Relaxed surfaces of AlNi3Cr8 (C2/m)

Miller indices refer to the conventional cell with roughly a = 8.1 Å, b = 5.9 Å, c = 12.2 Å, beta = 89.5°. A slab's termination, or an adsorbate's site, needn't be the most stable one. Unless it was free, the lattice is the bulk crystal's, which may come from another functional.

A (001) slab (2 Al, 16 Cr and 6 Ni atoms, net moment 1.5 μB), relaxed in r2SCAN:
24
Lattice="5.0215 0 0 1.5279 4.7834 0 0 0 24.8907" pbc="T T F"
Al 5.732 4.186 7.127
Ni 2.391 1.746 7.356
Ni 4.894 1.813 7.353
Ni 3.216 4.111 7.353
Cr 0.881 0.644 9.271
Cr 3.395 0.67 9.291
Cr 1.671 3.03 9.291
Cr 4.197 3.065 9.323
Cr 2.525 1.844 11.391
Cr 5.04 1.845 11.393
Cr 3.291 4.24 11.393
Cr 5.806 4.241 11.395
Cr 0.888 0.649 13.496
Cr 3.404 0.649 13.498
Cr 1.654 3.045 13.498
Cr 4.169 3.045 13.499
Cr 2.498 1.824 15.568
Cr 5.023 1.859 15.6
Cr 3.299 4.219 15.6
Cr 5.813 4.246 15.619
Ni 3.478 0.779 17.538
Ni 1.8 3.076 17.538
Ni 4.303 3.143 17.535
Al 0.963 0.703 17.764
